Relaxed point defects in InAlP2 (P-4m2)

Each is one defect in a periodic cell, named by the atoms that it adds and removes. Nearby atoms may have rearranged, and its site needn't be the most stable one. Unless it was free, the lattice is the bulk crystal's, which may come from another functional.

Pt in place of one In atom (Al12In11P24Pt, charge +1), relaxed in r2SCAN:
48
Lattice="-4.0164 -8.0328 -5.6932 4.0164 -8.0328 5.6932 -8.0328 4.0164 5.6932" pbc="T T T"
P -4.018 -6.237 -4.144
Al -1.995 -9.992 -2.805
Al -6.051 -6.06 -2.803
Al -1.993 -6.062 -2.799
P -1.994 -12.049 -1.554
P -6.039 -8.03 -1.498
P -2.008 -8.033 -1.475
P -6.082 -4.032 -1.54
P -2.047 -4.017 -1.544
Pt -0.003 -16.049 0.008
In -3.995 -12.051 0.005
In -8.168 -4.023 -0.015
In -4.058 -4.02 0.024
In -0.01 -3.912 -0.001
In -4.032 -8.045 0.058
P -8.066 -6.016 1.547
P -8.067 -2.012 1.528
P 0 -1.774 1.53
P -4.014 -10.074 1.592
P 0.018 -10.087 1.561
P -4.01 -6.023 1.58
P 0.036 -5.984 1.556
P -4.015 -1.996 1.554
Al -6.075 -10.037 2.809
Al -6.04 -6.024 2.835
Al -1.978 -6.014 2.844
Al -6.052 -2.007 2.822
Al -1.991 -10.06 2.86
Al -2.026 -1.956 2.872
P -6.274 -12.068 4.135
P -6.012 -8.05 4.117
P -1.91 -8.034 4.124
P 2.245 -8.043 4.146
P -6.033 -4.014 4.113
P -1.96 -3.996 4.111
P -6.065 0.012 4.109
In -3.97 -8.063 5.637
In -4.003 -4.006 5.625
In -7.999 -8.132 5.692
In 0.13 -8.034 5.692
In -7.998 -4.019 5.713
In -4.07 0.031 5.675
P -4.02 -6.035 7.15
P -4.015 -1.998 7.174
P 0.006 -6.021 7.25
Al -5.969 -6.062 8.5
Al -2.063 -6.045 8.474
Al -5.961 -1.984 8.507

Pt in place of one In atom (Al12In11P24Pt, charge +3), relaxed in r2SCAN:
48
Lattice="-4.0164 -8.0328 -5.6932 4.0164 -8.0328 5.6932 -8.0328 4.0164 5.6932" pbc="T T T"
Al -6.089 -6.081 -2.855
P -2.025 -12.004 -1.564
P -6.023 -8.044 -1.553
P -6.046 -4.052 -1.597
P -2.065 -4.064 -1.574
P -2.028 -8.044 -1.527
In -4.021 -12.021 0.005
In -4.039 -8.045 0.037
In -8.009 -4.039 0.037
In -4.055 -4.046 0.006
P -0.02 -14.204 1.402
P 0 -1.851 1.401
P -8.008 -6.046 1.543
P -8.03 -2.013 1.529
P -4.032 -2.027 1.525
P -4.036 -10.065 1.605
P 0.013 -10.041 1.591
P -4 -6.032 1.558
P 0.036 -6.018 1.583
Al -9.987 -5.972 2.829
Al -5.993 -6.008 2.844
Al -1.991 -6.001 2.841
Al -10.012 -2.073 2.825
Al -6.026 -2.029 2.84
Al -2.056 -1.968 2.827
Al -6.067 -9.984 2.861
Al -2.012 -10.043 2.86
P -1.955 -8.016 4.12
P -6.018 -4.018 4.138
P -1.97 -3.985 4.102
P -6.021 -0.025 4.133
P -5.986 -8.008 4.151
P -6.211 -12.055 4.278
P 2.163 -8.025 4.265
In -8.011 -7.993 5.637
In -8.046 -0.041 5.621
In -3.967 -8.034 5.688
Pt 4 -8.035 5.685
In -8.011 -4.014 5.679
In -3.99 -3.997 5.653
In -4.022 -0.005 5.683
In -0.021 -8.019 5.759
P -4.017 -6.009 7.225
P -4.003 -2.009 7.239
P -0.048 -5.984 7.259
Al -5.982 -6.083 8.533
Al -5.967 -1.944 8.536
Al -2.075 -6.073 8.551

Pt in place of one In atom (Al12In11P24Pt, charge -1, atomic moments summing to 1.2 μB), relaxed in r2SCAN:
48
Lattice="-4.0164 -8.0328 -5.6932 4.0164 -8.0328 5.6932 -8.0328 4.0164 5.6932" pbc="T T T"
Al -2.043 -10.026 -2.848
Al -5.997 -6.036 -2.849
Al -2.041 -6.032 -2.846
P -1.989 -12.059 -1.562
P -2.018 -4.005 -1.553
P -6.034 -8.029 -1.53
P -2.006 -8.031 -1.527
P -6.055 -4.021 -1.546
In -3.989 -12.065 0
In 0.016 -12.146 0.029
In -4.021 -8.04 0.018
In 0.007 -8.032 0.013
Pt -12.04 -4.009 0.01
In -8.152 -4.018 -0.05
In -4.031 -4.004 0.004
In -0.01 -3.917 0.033
P -0.002 -14.219 1.52
P -8.062 -6.009 1.544
P -8.059 -2.02 1.538
P -0.003 -1.835 1.515
P -4.013 -10.058 1.564
P 0.015 -10.065 1.551
P -4.017 -6.022 1.563
P 0.019 -6.001 1.552
P -4.009 -1.993 1.559
Al -6.05 -10.082 2.843
Al -1.993 -10.051 2.848
Al -6.046 -6.031 2.835
Al -1.99 -6.027 2.845
Al -6.043 -1.999 2.827
Al -1.977 -1.985 2.84
P -6.027 -8.051 4.12
P -1.958 -8.037 4.138
P -6.033 -4.015 4.121
P -1.984 -4.012 4.127
P -6.056 0.012 4.123
P -6.214 -12.06 4.158
P 2.197 -8.038 4.178
In -4.001 -8.051 5.665
In 0.121 -8.032 5.662
In -4.01 -4.013 5.665
In -4.048 0.018 5.681
P -4.015 -6.033 7.2
P 0.013 -6.034 7.249
P -4.02 -2.001 7.208
Al -5.995 -6 8.545
Al -2.025 -6 8.524
Al -5.996 -2.04 8.551

Pt in place of one In atom (Al12In11P24Pt, charge -3), relaxed in r2SCAN:
48
Lattice="-4.0164 -8.0328 -5.6932 4.0164 -8.0328 5.6932 -8.0328 4.0164 5.6932" pbc="T T T"
Al -2.088 -10.04 -2.893
Al -5.942 -5.997 -2.905
Al -2.083 -5.988 -2.896
P -1.989 -12.052 -1.569
P -6.025 -8.012 -1.566
P -2.012 -8.013 -1.577
P -6.02 -3.995 -1.561
P -1.986 -3.978 -1.562
In -8.13 -4.002 -0.089
In -3.99 -12.06 -0.01
In -4.014 -8.03 -0.02
In -0.02 -8.013 -0.006
In -4.003 -3.976 -0.018
In -0.009 -12.128 0.066
In -0.005 -3.898 0.068
P 0.006 -14.196 1.468
P -4.022 -10.034 1.545
P 0.008 -10.017 1.544
P -8.061 -5.996 1.533
P -4.031 -6.008 1.541
P -0.009 -6.007 1.546
P -8.055 -2.011 1.537
P 0.001 -1.829 1.472
P -4.004 -1.973 1.551
Al -1.999 -10.024 2.836
Al -6.057 -6.028 2.831
Al -2.012 -6.024 2.842
Al -6.035 -1.98 2.824
Al -1.93 -1.987 2.794
Al -6.038 -10.112 2.883
Al 2.004 -9.939 2.903
Al 1.993 -6.091 2.898
P -6.051 -8.039 4.126
P -2.014 -8.022 4.147
P -6.027 -4.005 4.125
P -2.005 -4.007 4.128
P -6.044 0.023 4.132
P -6.185 -12.048 4.201
P 2.187 -8.012 4.23
In 0.112 -8.009 5.622
Pt -8.005 -12.032 5.689
In -4.037 -8.018 5.692
In -4.008 -4.01 5.696
In -4.023 0.013 5.681
P 0.02 -6.028 7.243
P -4.032 -1.996 7.238
P -4.021 -6.011 7.25
Al -1.991 -5.946 8.569

Pt in place of one In atom (Al12In11P24Pt, charge -2, atomic moments summing to 0.6 μB), relaxed in r2SCAN:
48
Lattice="-4.0164 -8.0328 -5.6932 4.0164 -8.0328 5.6932 -8.0328 4.0164 5.6932" pbc="T T T"
Al -2.068 -10.02 -2.869
Al -5.955 -6.055 -2.893
Al -2.035 -6.016 -2.872
P -1.992 -12.063 -1.575
P -6.008 -4.034 -1.576
P -2 -4.002 -1.558
P -6.038 -8.034 -1.535
P -2 -8.019 -1.544
In -8.1 -3.997 -0.078
In 0.011 -12.177 0.032
In -8.057 -8.007 0.006
In -4.014 -8.032 -0.004
In -0.002 -8.029 0.013
In -4.013 -3.994 -0.005
In -0.016 -3.883 0.058
P 0.044 -14.264 1.487
P 0.01 -10.075 1.526
P -4.002 -10.047 1.537
P -8.061 -5.986 1.543
P -8.038 -2.003 1.534
P -0.037 -1.804 1.525
P -4.028 -6.015 1.553
P 0.006 -5.998 1.551
P -4.022 -1.991 1.564
Al -6.016 -10.08 2.847
Al -1.989 -10.055 2.831
Al -6.053 -6.014 2.841
Al -2.005 -6.037 2.845
Al -6.042 -1.971 2.842
Al -1.982 -2.003 2.837
Al 2.001 -9.991 2.877
Al 2.017 -6.097 2.888
P -6.031 -8.036 4.117
P -1.998 -8.046 4.135
P -6.027 -3.996 4.135
P -2.001 -4.026 4.136
P -6.052 0.044 4.143
P -6.15 -12.001 4.191
P 2.146 -8.059 4.212
In 0.087 -8.035 5.647
In -4.017 -8.017 5.682
In -4.009 -4.009 5.694
In 0.029 -4.04 5.686
Pt -8.014 3.993 5.683
P -4.021 -6.013 7.243
P 0.015 -6.037 7.248
P -4.022 -1.997 7.234
Al -2.008 -5.938 8.566

Pt in place of one In atom (Al12In11P24Pt, atomic moments summing to 0.6 μB), relaxed in r2SCAN:
48
Lattice="-4.0164 -8.0328 -5.6932 4.0164 -8.0328 5.6932 -8.0328 4.0164 5.6932" pbc="T T T"
P -4.071 -6.238 -4.133
Al -2.027 -6.065 -2.827
Al -6.054 -6.036 -2.807
P -1.994 -12.055 -1.556
P -2.032 -4.008 -1.562
P -6.037 -8.027 -1.512
P -2.006 -8.039 -1.491
P -6.065 -4.019 -1.532
Pt 0.001 -16.036 0.011
In 0.012 -12.163 0.026
In -3.996 -12.057 0.003
In -4.031 -8.053 0.048
In -8.154 -4.047 -0.031
In -4.036 -4.015 0.014
P -8.042 -6.034 1.549
P 0.018 -5.974 1.537
P -8.067 -2.038 1.533
P -4 -1.992 1.546
P 0.063 -1.774 1.517
P -4.026 -10.077 1.59
P 0.016 -10.077 1.564
P -4.012 -6.027 1.573
Al -6.077 -10.107 2.848
Al -6.035 -6.054 2.845
Al -1.985 -6.016 2.841
Al -6.041 -2.026 2.816
Al -1.978 -1.946 2.833
Al -1.999 -10.053 2.858
Al -10.015 -5.999 2.878
P -6.03 -8.084 4.13
P -1.95 -8.031 4.129
P -6.027 -4.032 4.117
P -1.961 -3.988 4.101
P -6.048 -0.013 4.107
P -6.225 -12.14 4.157
P 2.195 -7.996 4.165
In -3.996 -4.017 5.636
In -3.994 -8.071 5.657
In 0.111 -8.027 5.664
In -8.005 -4.016 5.711
In -4.055 0.002 5.683
In -8.032 0.119 5.688
P -4.016 -6.042 7.174
P 0.006 -6.033 7.239
P -4.022 -2.019 7.198
Al -2.031 -6.054 8.483
Al -5.976 -6.006 8.532
Al -5.998 -2.004 8.517

Pt in place of one In atom (Al12In11P24Pt, charge +2, atomic moments summing to 0.6 μB), relaxed in r2SCAN:
48
Lattice="-4.0164 -8.0328 -5.6932 4.0164 -8.0328 5.6932 -8.0328 4.0164 5.6932" pbc="T T T"
Al -6.073 -6.069 -2.828
P -2.008 -12.026 -1.557
P -6.067 -4.043 -1.566
P -2.058 -4.042 -1.557
P -6.031 -8.035 -1.524
P -2.018 -8.039 -1.501
In -4.008 -12.034 0.005
In -4.035 -8.046 0.049
In -8.092 -4.03 0.013
In -4.06 -4.032 0.018
P -0.012 -14.237 1.479
P -8.037 -6.031 1.545
P -8.049 -2.01 1.529
P -4.024 -2.011 1.543
P -0.002 -1.815 1.468
P -4.024 -10.069 1.599
P 0.016 -10.063 1.579
P -4.004 -6.027 1.569
P 0.038 -6.002 1.571
Al -6.07 -10.011 2.834
Al -6.016 -6.017 2.838
Al -1.983 -6.006 2.842
Al -6.042 -2.019 2.832
Al -2.002 -10.053 2.861
Al -10.005 -5.974 2.858
Al -10.017 -2.06 2.861
Al -2.041 -1.96 2.852
P -5.998 -8.03 4.132
P -1.93 -8.024 4.12
P -6.027 -4.017 4.123
P -1.965 -3.989 4.107
P -6.043 -0.007 4.121
P -6.244 -12.061 4.2
P 2.206 -8.033 4.202
In -3.999 -4.002 5.637
In -8.002 -8.061 5.664
In -3.967 -8.049 5.66
In 0.055 -8.028 5.726
Pt 4.007 -8.026 5.693
In -8.004 -4.017 5.696
In -8.044 0.031 5.657
In -4.047 0.014 5.678
P -4.019 -6.024 7.187
P -4.008 -2.004 7.204
P -0.022 -6.003 7.253
Al -5.975 -6.075 8.518
Al -2.07 -6.062 8.51
Al -5.962 -1.961 8.521
